Relaxed surfaces of Li2MgMn3O8 (P4332)

Miller indices refer to the conventional cell with roughly a = 8.2 Å. A slab's termination, or an adsorbate's site, needn't be the most stable one. Unless it was free, the lattice is the bulk crystal's, which may come from another functional.

A (100) slab with H added as an adsorbate (1 H, 8 Li, 4 Mg, 12 Mn and 32 O atoms, net moment 37 μB), relaxed in r2SCAN with the first 15 atoms held:
57
Lattice="8.1634 0 0 0 8.1634 0 0 0 22.4285" pbc="T T F"
Li 7.599 7.313 6.508
O 0.943 3.331 6.692
O 7.428 5.253 6.813
O 5.001 7.269 6.825
O 3.248 0.776 6.927
Mg 7.155 3.201 6.934
O 1.299 7.007 6.887
Mn 1.033 5.045 7.005
O 3.026 5.205 7.048
Mn 5.057 0.928 7.1
O 6.974 0.98 7.089
O 5.13 2.793 7.078
Mn 3.153 7.11 7.054
Li 2.011 2.096 7.676
Li 6.048 6.029 7.913
O 1.207 5.137 8.816
O 5.189 1.078 8.903
Mn 3.101 5.033 8.926
O 3.117 6.945 8.855
Mg 1.066 7.182 8.932
O 0.825 1.042 9.049
Mn 7.159 1.049 8.955
O 6.95 2.915 8.957
Mn 5.075 3.022 8.951
O 3.157 3.139 9.028
O 4.99 4.873 8.982
O 7.165 7.286 9.115
Li 0.016 4.075 9.908
Li 4.07 8.158 10.041
O 3.084 4.945 10.834
O 7.222 0.946 10.887
O 1.132 2.962 10.937
O 4.909 3.025 10.862
Mn 7.193 7.219 10.95
Mn 1.005 1.101 10.981
O 2.862 1.153 10.975
Mn 3.029 3.05 10.972
Mg 5.144 5.061 11.018
O 0.884 7.361 10.954
O 7.203 5.315 11.119
O 5.297 7.129 11.134
Li 1.951 6.161 11.991
Li 6.031 2.043 12.218
O 1.016 1.195 12.869
O 2.908 3.067 12.867
Mn 7.278 5.076 12.923
Mn 5.068 7.239 12.933
O 7.165 7.15 12.945
Mg 3.053 0.916 12.992
Mn 0.993 3.109 13.029
O 7.271 3.327 13.105
O 5.406 5.317 13.07
O 3.332 7.012 13.102
O 0.908 4.996 13.221
O 5.005 0.782 13.265
H 7.803 7.828 13.251
Li 3.555 4.881 13.422

A (100) slab with H added as an adsorbate (1 H, 8 Li, 4 Mg, 12 Mn and 32 O atoms, net moment 37 μB), relaxed in r2SCAN with the first 15 atoms held:
57
Lattice="8.1634 0 0 0 8.1634 0 0 0 22.4285" pbc="T T F"
Li 7.599 7.313 6.508
O 0.943 3.331 6.692
O 7.428 5.253 6.813
O 5.001 7.269 6.825
O 3.248 0.776 6.927
Mg 7.155 3.201 6.934
O 1.299 7.007 6.887
Mn 1.033 5.045 7.005
O 3.026 5.205 7.048
Mn 5.057 0.928 7.1
O 6.974 0.98 7.089
O 5.13 2.793 7.078
Mn 3.153 7.11 7.054
Li 2.011 2.096 7.676
Li 6.048 6.029 7.913
O 1.209 5.137 8.817
O 5.187 1.079 8.902
Mn 5.082 3.019 8.946
Mn 3.101 5.036 8.921
O 3.112 6.944 8.855
Mg 1.052 7.182 8.935
Mn 7.161 1.038 8.963
O 6.949 2.916 8.955
O 3.158 3.142 9.019
O 4.99 4.873 8.973
O 0.822 1.04 9.052
O 7.158 7.293 9.125
Li 0.011 4.07 9.899
Li 4.069 8.161 10.016
O 3.093 4.946 10.841
O 7.225 0.952 10.899
O 1.14 2.968 10.924
Mn 3.033 3.046 10.944
O 4.913 3.015 10.859
Mn 1.004 1.103 10.995
O 2.875 1.148 10.953
Mg 5.157 5.049 10.991
Mn 7.196 7.22 10.994
O 0.879 7.362 10.964
O 7.198 5.306 11.104
O 5.257 7.121 11.159
Li 1.877 6.117 11.956
Li 6.108 2.012 12.261
O 2.928 3.056 12.847
Mg 3.096 0.996 12.944
O 1.067 1.24 12.855
Mn 7.258 5.103 12.916
O 7.068 7.086 12.914
Mn 0.989 3.126 13.02
Mn 5.229 7.203 12.955
O 7.279 3.333 13.13
O 5.356 5.283 13.069
O 0.898 5.02 13.216
O 3.214 7.011 13.191
O 5.022 0.728 13.308
Li 3.597 4.721 13.303
H 2.867 6.907 14.085

A (100) slab with H added as an adsorbate (1 H, 8 Li, 4 Mg, 12 Mn and 32 O atoms, net moment 37 μB), relaxed in r2SCAN with the first 15 atoms held:
57
Lattice="8.1634 0 0 0 8.1634 0 0 0 22.4285" pbc="T T F"
Li 7.599 7.313 6.508
O 0.943 3.331 6.692
O 7.428 5.253 6.813
O 5.001 7.269 6.825
O 3.248 0.776 6.927
Mg 7.155 3.201 6.934
O 1.299 7.007 6.887
Mn 1.033 5.045 7.005
O 3.026 5.205 7.048
Mn 5.057 0.928 7.1
O 6.974 0.98 7.089
O 5.13 2.793 7.078
Mn 3.153 7.11 7.054
Li 2.011 2.096 7.676
Li 6.048 6.029 7.913
O 1.206 5.124 8.816
O 5.195 1.075 8.906
Mn 3.099 5.031 8.927
O 3.11 6.943 8.854
Mg 1.05 7.157 8.929
O 0.846 1.046 9.048
Mn 7.147 1.034 8.956
O 6.948 2.915 8.956
Mn 5.078 3.024 8.952
O 3.156 3.136 9.034
O 4.987 4.872 8.977
O 7.174 7.304 9.103
Li 0.017 4.064 9.915
Li 4.076 8.148 10.044
O 3.083 4.946 10.835
O 7.259 0.965 10.889
Mn 1.022 1.09 10.897
O 4.91 3.029 10.862
O 0.914 7.376 10.942
O 2.869 1.154 10.982
O 1.133 2.948 10.954
Mn 3.033 3.057 10.979
Mg 5.144 5.067 11.01
Mn 7.202 7.216 10.998
O 7.21 5.316 11.1
O 5.308 7.132 11.115
Li 1.981 6.223 12.02
Li 6.074 2.088 12.229
O 1.059 1.174 12.938
O 2.9 3.067 12.874
Mn 7.261 5.168 12.912
O 7.155 7.113 12.886
Mn 5.148 7.236 12.924
Mg 3.149 0.918 12.991
Mn 0.987 3.217 13.036
O 7.306 3.367 13.121
O 5.395 5.294 13.054
O 3.378 7.043 13.118
H 0.35 0.581 13.247
O 5.087 0.793 13.235
O 0.927 5.058 13.213
Li 3.549 4.929 13.429

A (100) slab with H added as an adsorbate (1 H, 8 Li, 4 Mg, 12 Mn and 32 O atoms, net moment 37 μB), relaxed in r2SCAN with the first 15 atoms held:
57
Lattice="8.1634 0 0 0 8.1634 0 0 0 22.4285" pbc="T T F"
Li 7.599 7.313 6.508
O 0.943 3.331 6.692
O 7.428 5.253 6.813
O 5.001 7.269 6.825
O 3.248 0.776 6.927
Mg 7.155 3.201 6.934
O 1.299 7.007 6.887
Mn 1.033 5.045 7.005
O 3.026 5.205 7.048
Mn 5.057 0.928 7.1
O 6.974 0.98 7.089
O 5.13 2.793 7.078
Mn 3.153 7.11 7.054
Li 2.011 2.096 7.676
Li 6.048 6.029 7.913
O 1.206 5.138 8.816
O 5.188 1.08 8.904
Mn 5.078 3.02 8.938
Mn 3.095 5.035 8.922
O 3.111 6.945 8.855
Mg 1.054 7.181 8.944
Mn 7.167 1.036 8.962
O 6.947 2.918 8.957
O 3.155 3.142 9.03
O 4.984 4.874 8.958
O 0.831 1.042 9.056
O 7.167 7.298 9.136
Li 0.024 4.071 9.895
Li 4.054 0.002 10.02
O 4.917 3.035 10.85
O 3.088 4.959 10.839
O 7.24 0.96 10.9
O 1.146 2.974 10.932
Mn 1.018 1.108 11
O 2.89 1.161 10.991
Mn 3.034 3.061 10.971
Mg 5.145 5.059 10.959
Mn 7.208 7.225 11.019
O 0.896 7.372 10.975
O 7.194 5.31 11.096
O 5.283 7.144 11.143
Li 6.139 2.128 12.038
Li 1.93 6.233 12.047
O 1.056 1.244 12.864
O 2.923 3.078 12.871
Mn 7.271 5.111 12.901
O 7.07 7.047 12.928
Mn 5.139 7.096 12.927
Mg 3.063 0.942 12.996
Mn 0.989 3.124 13.023
O 5.321 5.27 13.026
O 7.267 3.324 13.124
O 0.894 5.019 13.199
O 3.385 7.07 13.166
O 5.084 0.859 13.297
Li 3.465 4.878 13.365
H 5.699 1.116 13.992

A (100) slab (8 Li, 4 Mg, 12 Mn and 32 O atoms, net moment 36 μB), relaxed in r2SCAN with the first 15 atoms held:
56
Lattice="8.1634 0 0 0 8.1634 0 0 0 22.4285" pbc="T T F"
Li 7.599 7.313 6.508
O 0.943 3.331 6.692
O 7.428 5.253 6.813
O 5.001 7.269 6.825
O 3.248 0.776 6.927
Mg 7.155 3.201 6.934
O 1.299 7.007 6.887
Mn 1.033 5.045 7.005
O 3.026 5.205 7.048
Mn 5.057 0.928 7.1
O 6.974 0.98 7.089
O 5.13 2.793 7.078
Mn 3.153 7.11 7.054
Li 2.011 2.096 7.676
Li 6.048 6.029 7.913
O 1.205 5.131 8.818
O 5.187 1.078 8.903
Mn 5.082 3.019 8.938
Mn 3.1 5.034 8.922
O 3.111 6.944 8.854
Mg 1.054 7.184 8.935
Mn 7.158 1.032 8.966
O 6.944 2.92 8.957
O 3.149 3.135 9.034
O 4.987 4.868 8.968
O 0.831 1.068 9.073
O 7.176 7.304 9.11
Li 8.15 4.093 9.887
Li 4.068 8.157 10.044
O 3.093 4.945 10.822
O 7.232 0.952 10.898
O 4.912 3.019 10.858
Mn 1.001 1.068 10.993
O 2.864 1.168 10.974
O 1.106 3.01 11.029
Mn 3.077 3.055 10.966
Mg 5.136 5.066 10.997
Mn 7.183 7.216 11.011
O 0.906 7.382 10.964
O 7.195 5.308 11.078
O 5.289 7.121 11.115
Li 1.965 6.222 12.022
Li 6.092 1.994 12.254
O 2.894 3.105 12.844
Mn 0.976 3.159 12.831
O 1.05 1.293 12.854
Mn 7.237 5.14 12.878
O 7.109 7.044 12.885
Mn 5.117 7.206 12.927
Mg 3.076 0.888 12.997
O 7.33 3.311 13.001
O 5.382 5.241 13.043
O 0.92 4.982 13.107
O 3.349 7.001 13.118
O 5.026 0.758 13.237
Li 3.523 4.936 13.425
